Relaxed structures from a DFT study of Ga on Zn's site at the prismatic stacking fault on (11-20) in ZnO (P63mc)

They can include metastable forms and reference structures, such as a clean host or a free molecule. Learned potentials proposed many of the starting structures, and made any amorphous part.

A guest at one site (GaO120Zn119, charge +1), relaxed in r2SCAN:
240
Lattice="10.4233 0 0 0 11.2085 0 -2.6058 0 24.4823" pbc="T T T"
Zn -0.023 0.932 0.703
O 3.217 0.932 0.68
Zn 5.184 0.917 0.72
O 8.416 0.937 0.686
O 0.611 4.667 0.686
Zn 2.587 4.674 0.699
O 5.826 4.656 0.678
Zn 7.808 4.673 0.707
Zn -0.013 6.538 0.7
O 3.225 6.537 0.684
Zn 5.202 6.534 0.695
O 8.431 6.538 0.69
O 0.603 10.275 0.688
Zn 2.578 10.27 0.705
O 5.826 10.276 0.681
Zn 7.807 10.269 0.707
O 0.618 1.866 2.302
Zn 2.594 1.87 2.319
O 5.833 1.871 2.286
Zn 7.815 1.873 2.326
Zn -0.004 3.737 2.321
O 3.225 3.736 2.301
Zn 5.201 3.741 2.322
O 8.44 3.737 2.309
O 0.625 7.47 2.306
Zn 2.603 7.47 2.316
O 5.835 7.468 2.299
Zn 7.815 7.471 2.321
Zn -0.005 9.336 2.323
O 3.23 9.341 2.303
Zn 5.207 9.334 2.32
O 8.44 9.34 2.308
Zn 0.004 0.932 3.937
O 3.239 0.937 3.918
Zn 5.217 0.935 3.93
O 8.448 0.935 3.925
O 0.633 4.669 3.925
Zn 2.61 4.673 3.935
O 5.844 4.669 3.922
Zn 7.824 4.674 3.94
Zn 0.006 6.537 3.937
O 3.239 6.54 3.923
Zn 5.217 6.538 3.934
O 8.451 6.54 3.927
O 0.633 10.273 3.924
Zn 2.611 10.276 3.935
O 5.843 10.276 3.918
Zn 7.822 10.275 3.939
O 0.641 1.865 5.543
O 5.852 1.866 5.537
O 3.247 3.74 5.542
O 8.458 3.74 5.546
O 0.642 7.47 5.545
O 5.853 7.471 5.541
O 3.247 9.345 5.543
Zn 5.225 9.339 5.55
O 8.459 9.345 5.545
Zn 2.62 1.872 5.55
Zn 7.831 1.873 5.555
Zn 0.014 3.733 5.554
Zn 5.224 3.735 5.552
Zn 2.62 7.477 5.551
Zn 7.832 7.477 5.554
Zn 0.014 9.337 5.554
Zn 0.019 0.924 7.165
O 3.254 0.943 7.161
Zn 5.23 0.926 7.161
O 8.466 0.943 7.163
O 0.648 4.663 7.163
Zn 2.624 4.682 7.163
O 5.86 4.664 7.161
Zn 7.836 4.682 7.166
Zn 0.019 6.528 7.165
O 3.254 6.547 7.162
Zn 5.23 6.53 7.162
O 8.466 6.547 7.164
O 0.648 10.268 7.163
Zn 2.624 10.286 7.164
O 5.86 10.269 7.16
Zn 7.836 10.286 7.166
O 0.662 1.859 8.777
Zn 2.638 1.878 8.793
O 5.873 1.86 8.773
Zn 7.849 1.879 8.794
Zn 0.032 3.727 8.794
O 3.267 3.746 8.776
Zn 5.243 3.728 8.792
O 8.479 3.746 8.777
O 0.662 7.464 8.777
Zn 2.638 7.483 8.793
O 5.873 7.465 8.774
Zn 7.85 7.483 8.794
Zn 0.033 9.332 8.794
Zn 5.244 9.333 8.791
O 3.267 9.351 8.776
O 8.479 9.351 8.777
Zn 0.051 0.968 10.379
O 3.291 0.996 10.388
Zn 5.262 0.969 10.375
O 8.504 0.995 10.387
O 0.686 4.611 10.387
Zn 2.656 4.639 10.377
O 5.897 4.612 10.384
Zn 7.868 4.639 10.377
Zn 0.051 6.572 10.378
O 3.291 6.599 10.387
Zn 5.262 6.573 10.376
O 8.504 6.599 10.387
O 0.686 10.216 10.387
Zn 2.657 10.244 10.378
O 5.897 10.217 10.384
Zn 7.868 10.243 10.378
O 5.895 0.994 12.25
O 5.895 6.598 12.249
O 0.684 0.993 12.254
Zn 2.654 0.97 12.256
Zn 7.866 0.969 12.254
Zn 0.048 4.636 12.254
O 3.289 4.613 12.252
Zn 5.26 4.637 12.251
O 8.501 4.612 12.251
O 0.684 6.597 12.252
Zn 2.654 6.574 12.254
Zn 7.865 6.574 12.254
Zn 0.048 10.24 12.254
O 3.289 10.218 12.253
Zn 5.26 10.241 12.251
O 8.501 10.217 12.251
Zn 0.024 1.877 13.839
Zn 5.235 1.878 13.834
Zn 2.629 3.729 13.836
Zn 7.841 3.727 13.836
Zn 0.024 7.481 13.838
Zn 5.236 7.482 13.835
Zn 2.63 9.333 13.838
Zn 7.842 9.331 13.836
O 3.259 1.86 13.867
O 8.471 1.859 13.863
O 0.653 3.745 13.863
O 5.865 3.745 13.859
O 3.259 7.466 13.863
O 8.471 7.464 13.861
O 0.654 9.35 13.863
O 5.865 9.35 13.859
O 0.636 0.942 15.481
Zn 2.611 0.926 15.471
O 5.844 0.941 15.474
Zn 7.821 0.923 15.466
Zn 0.004 4.681 15.467
O 3.241 4.662 15.477
Zn 5.218 4.682 15.462
O 8.452 4.662 15.474
O 0.636 6.545 15.476
Zn 2.611 6.529 15.467
O 5.847 6.546 15.472
Zn 7.824 6.528 15.466
Zn 0.005 10.284 15.467
O 3.24 10.269 15.48
Zn 5.216 10.284 15.463
O 8.453 10.267 15.475
Zn -0.011 1.873 17.079
O 3.228 1.868 17.111
Zn 5.21 1.875 17.072
O 8.436 1.863 17.096
O 0.62 3.738 17.096
Zn 2.596 3.737 17.076
O 5.835 3.74 17.088
Zn 7.814 3.734 17.078
Zn -0.002 7.473 17.082
O 3.23 7.465 17.098
Zn 5.21 7.473 17.077
O 8.443 7.467 17.092
O 0.625 9.343 17.095
Zn 2.602 9.33 17.078
O 5.835 9.342 17.089
Zn 7.814 9.332 17.076
O 0.611 0.933 18.719
Zn 2.578 0.916 18.679
O 5.81 0.937 18.712
Zn 7.795 0.93 18.697
Zn -0.018 4.675 18.699
O 3.221 4.654 18.72
Zn 5.203 4.674 18.691
O 8.428 4.665 18.713
O 0.619 6.538 18.714
Zn 2.596 6.532 18.704
O 5.825 6.539 18.708
Zn 7.805 6.536 18.699
Zn -0.028 10.271 18.693
O 3.221 10.274 18.717
Zn 5.202 10.27 18.691
O 8.421 10.273 18.711
O -2.002 1.86 20.334
Zn -0.041 1.879 20.3
Zn 5.207 1.87 20.313
O 0.605 3.729 20.331
O 5.804 3.728 20.323
Zn 7.79 3.737 20.319
Zn 2.573 3.756 20.321
O -2.001 7.475 20.326
Zn -0.025 7.471 20.319
O 3.215 7.48 20.335
Zn 5.197 7.465 20.318
O 0.606 9.348 20.328
Zn 2.574 9.324 20.298
O 5.805 9.343 20.329
Zn 7.79 9.336 20.318
O 3.172 1.815 20.41
O 0.702 0.933 21.94
Ga 2.575 0.93 21.94
O 5.788 0.933 21.94
Zn 7.772 0.932 21.941
O -2.011 4.665 21.941
Zn -0.036 4.677 21.94
O 3.212 4.659 21.94
Zn 5.194 4.674 21.94
O 0.604 6.538 21.94
Zn 2.579 6.532 21.94
O 5.817 6.536 21.94
Zn 7.796 6.538 21.941
O -2.003 10.283 21.941
Zn -0.042 10.252 21.94
Zn 5.205 10.266 21.94
O 3.17 10.37 21.94
O 3.172 1.816 23.47
O -2.002 1.861 23.547
O 0.605 3.729 23.549
O 3.215 7.481 23.545
Zn -0.041 1.879 23.58
Zn 5.207 1.87 23.568
O 5.804 3.728 23.557
Zn 7.79 3.737 23.563
Zn 2.572 3.756 23.56
O -2.001 7.475 23.555
Zn -0.025 7.471 23.562
Zn 5.197 7.465 23.562
O 0.606 9.348 23.552
Zn 2.573 9.325 23.583
O 5.805 9.343 23.551
Zn 7.79 9.337 23.564

A guest at one site (GaO120Zn119, charge +1), relaxed in r2SCAN:
240
Lattice="10.4233 0 0 0 11.2085 0 -2.6058 0 24.4823" pbc="T T T"
O 5.778 4.618 0.606
Zn -0.027 0.931 0.7
O 3.213 0.942 0.688
Zn 5.18 0.919 0.719
O 8.411 0.937 0.687
O 0.605 4.663 0.683
Zn 2.566 4.682 0.716
Zn 7.813 4.672 0.704
Zn -0.027 6.539 0.699
O 3.211 6.531 0.685
O 8.411 6.53 0.693
Zn 5.179 6.558 0.696
O 0.605 10.278 0.691
Zn 2.582 10.273 0.698
O 5.821 10.283 0.681
Zn 7.803 10.268 0.698
O 0.604 1.868 2.306
Zn 2.578 1.864 2.324
O 5.827 1.87 2.3
Zn 7.808 1.863 2.326
Zn -0.022 3.734 2.321
O 3.217 3.735 2.299
Zn 5.184 3.719 2.339
O 8.416 3.739 2.305
O 0.611 7.469 2.304
Zn 2.588 7.477 2.318
O 5.827 7.458 2.297
Zn 7.809 7.476 2.325
Zn -0.012 9.34 2.319
O 3.225 9.34 2.303
Zn 5.202 9.336 2.313
O 8.431 9.341 2.308
Zn -0.004 0.929 3.941
O 3.231 0.936 3.921
Zn 5.208 0.927 3.938
O 8.441 0.935 3.927
O 0.619 4.668 3.921
Zn 2.595 4.674 3.938
O 5.834 4.673 3.905
Zn 7.816 4.676 3.945
Zn -0.004 6.539 3.939
O 3.226 6.539 3.92
Zn 5.202 6.543 3.94
O 8.441 6.541 3.928
O 0.626 10.272 3.924
Zn 2.604 10.274 3.935
O 5.836 10.27 3.917
Zn 7.816 10.274 3.94
O 0.634 1.866 5.543
O 5.845 1.868 5.537
O 3.241 3.741 5.538
Zn 5.218 3.736 5.549
O 8.449 3.74 5.544
O 0.634 7.469 5.544
O 5.846 7.47 5.541
O 3.241 9.344 5.542
O 8.452 9.345 5.546
Zn 2.612 1.872 5.554
Zn 7.824 1.871 5.558
Zn 0.005 3.732 5.556
Zn 2.611 7.477 5.554
Zn 7.825 7.478 5.559
Zn 0.008 9.338 5.556
Zn 5.218 9.339 5.553
Zn 0.014 0.924 7.168
O 3.25 0.943 7.16
Zn 5.226 0.927 7.165
O 8.461 0.943 7.163
O 0.644 4.663 7.16
Zn 2.62 4.681 7.165
O 5.855 4.664 7.154
Zn 7.831 4.682 7.169
Zn 0.014 6.528 7.168
O 3.249 6.547 7.16
Zn 5.224 6.53 7.167
O 8.461 6.546 7.163
O 0.644 10.268 7.162
Zn 2.62 10.286 7.166
O 5.855 10.27 7.159
Zn 7.832 10.286 7.169
O 0.66 1.861 8.776
Zn 2.636 1.879 8.796
O 5.871 1.862 8.772
Zn 7.848 1.879 8.797
Zn 0.031 3.728 8.797
O 3.266 3.747 8.774
Zn 5.242 3.73 8.793
O 8.477 3.746 8.776
O 0.66 7.464 8.776
Zn 2.636 7.483 8.795
O 5.871 7.466 8.773
Zn 7.848 7.483 8.798
Zn 0.031 9.332 8.797
Zn 5.242 9.334 8.794
O 3.266 9.351 8.775
O 8.478 9.351 8.776
Zn 0.052 0.969 10.38
O 3.293 0.995 10.385
Zn 5.263 0.97 10.378
O 8.505 0.995 10.386
O 0.687 4.612 10.386
Zn 2.658 4.638 10.38
O 5.898 4.613 10.382
Zn 7.869 4.638 10.381
Zn 0.052 6.573 10.381
O 3.293 6.598 10.385
Zn 5.263 6.574 10.378
O 8.505 6.598 10.386
O 0.687 10.217 10.386
Zn 2.658 10.243 10.38
O 5.899 10.218 10.383
Zn 7.869 10.243 10.38
O 5.899 0.996 12.248
O 5.899 6.599 12.248
O 0.687 0.995 12.251
Zn 2.658 0.97 12.257
Zn 7.869 0.97 12.256
Zn 0.052 4.638 12.257
O 3.293 4.613 12.251
Zn 5.263 4.638 12.254
O 8.505 4.612 12.251
O 0.687 6.598 12.251
Zn 2.657 6.574 12.256
Zn 7.869 6.574 12.256
Zn 0.052 10.242 12.257
O 3.293 10.218 12.251
Zn 5.263 10.243 12.254
O 8.505 10.217 12.251
Zn 0.031 1.879 13.84
Zn 5.242 1.879 13.837
Zn 2.637 3.73 13.842
Zn 7.848 3.728 13.84
Zn 0.03 7.483 13.84
Zn 5.242 7.483 13.837
Zn 2.636 9.334 13.84
Zn 7.848 9.333 13.839
O 3.266 1.862 13.862
O 8.478 1.861 13.861
O 0.66 3.747 13.863
O 5.871 3.747 13.859
O 3.266 7.465 13.861
O 8.478 7.465 13.861
O 0.66 9.35 13.861
O 5.872 9.351 13.858
O 0.644 0.943 15.476
Zn 2.62 0.926 15.47
O 5.856 0.943 15.472
Zn 7.832 0.924 15.468
Zn 0.014 4.681 15.471
O 3.249 4.664 15.48
Zn 5.226 4.682 15.466
O 8.461 4.663 15.476
O 0.644 6.546 15.476
Zn 2.619 6.53 15.468
O 5.855 6.546 15.471
Zn 7.831 6.528 15.468
Zn 0.014 10.286 15.47
O 3.25 10.269 15.476
Zn 5.226 10.286 15.466
O 8.462 10.268 15.474
Zn 0.007 1.871 17.082
O 3.239 1.868 17.098
Zn 5.218 1.871 17.077
O 8.452 1.866 17.093
O 0.635 3.74 17.098
Zn 2.613 3.736 17.085
O 5.844 3.739 17.091
Zn 7.823 3.732 17.08
Zn 0.006 7.477 17.082
O 3.24 7.47 17.094
Zn 5.219 7.478 17.076
O 8.451 7.469 17.092
O 0.635 9.344 17.093
Zn 2.613 9.339 17.082
O 5.846 9.344 17.089
Zn 7.825 9.337 17.08
O 0.625 0.935 18.714
Zn 2.602 0.927 18.697
O 5.835 0.935 18.708
Zn 7.814 0.929 18.695
O -1.987 4.667 18.715
Zn -0.011 4.673 18.698
O 3.229 4.672 18.73
Zn 5.21 4.676 18.691
O 0.621 6.539 18.715
Zn 2.596 6.542 18.695
O 5.835 6.54 18.707
Zn 7.814 6.539 18.697
O -1.98 10.272 18.712
Zn -0.002 10.273 18.7
O 3.231 10.269 18.718
Zn 5.21 10.274 18.695
O -2.002 1.868 20.33
Zn -0.027 1.864 20.311
O 3.221 1.87 20.335
Zn 5.202 1.863 20.309
O 0.611 3.734 20.337
Zn 2.578 3.72 20.297
O 5.811 3.739 20.331
Zn 7.795 3.734 20.315
O -1.995 7.469 20.332
Zn -0.018 7.476 20.317
O 3.221 7.458 20.338
Zn 5.203 7.475 20.31
O 0.62 9.34 20.333
Zn 2.597 9.336 20.322
O 5.825 9.34 20.327
Zn 7.805 9.34 20.317
O 0.607 0.942 21.947
Zn 2.574 0.919 21.916
O 5.805 0.937 21.948
Zn 7.79 0.931 21.936
Zn -0.04 4.682 21.919
Zn 5.207 4.672 21.931
O 0.606 6.531 21.95
O 5.805 6.531 21.942
Zn 7.79 6.539 21.937
Zn 2.573 6.559 21.94
O -2 10.278 21.944
Zn -0.024 10.273 21.937
Zn 5.197 10.267 21.937
O 3.172 4.619 22.029
O -2.001 4.663 21.953
O 3.215 10.283 21.954
Zn -0.042 1.846 23.559
O -2.003 1.878 23.559
Zn 5.206 1.86 23.559
O 3.17 1.964 23.559
O 0.703 3.736 23.559
Ga 2.575 3.733 23.559
O 5.788 3.736 23.559
Zn 7.772 3.735 23.559
O -2.01 7.468 23.559
Zn -0.036 7.48 23.559
O 3.213 7.462 23.559
Zn 5.195 7.477 23.559
O 0.604 9.341 23.559
Zn 2.579 9.335 23.559
O 5.817 9.339 23.559
Zn 7.797 9.341 23.559
